Relaxed crystal structures

KAuCl3 (I4/mmm), relaxed in r2SCAN+rVV10:
{"group": "I4/mmm", "cell": {"a": 7.206, "c": 10.592}, "sites": [["K", "4d", 0, 0.5, 0.25], ["Au", "2a", 0, 0, 0], ["Au", "2b", 0, 0, 0.5], ["Cl", "8h", 0.2303, 0.2303, 0], ["Cl", "4e", 0, 0, 0.2807]]}

Cs2Au2ICl5 (I4mm), relaxed in r2SCAN+rVV10:
{"group": "I4mm", "cell": {"a": 7.492, "c": 11.258}, "sites": [["Cs", "4b", 0, 0.5, 0.25], ["Au", "2a", 0, 0, -0.0087], ["Au", "2a", 0, 0, 0.4727], ["Cl", "8c", 0.2209, 0.2209, 0.9911], ["Cl", "2a", 0, 0, 0.2662], ["I", "2a", 0, 0, 0.7001]]}

CsPdAuCl6 (F-43m), relaxed in r2SCAN+rVV10:
{"group": "F-43m", "cell": {"a": 9.868}, "sites": [["Cs", "4a", 0, 0, 0], ["Pd", "4c", 0.25, 0.25, 0.25], ["Au", "4d", 0.75, 0.75, 0.75], ["Cl", "24g", 0.0056, 0.25, 0.25]]}
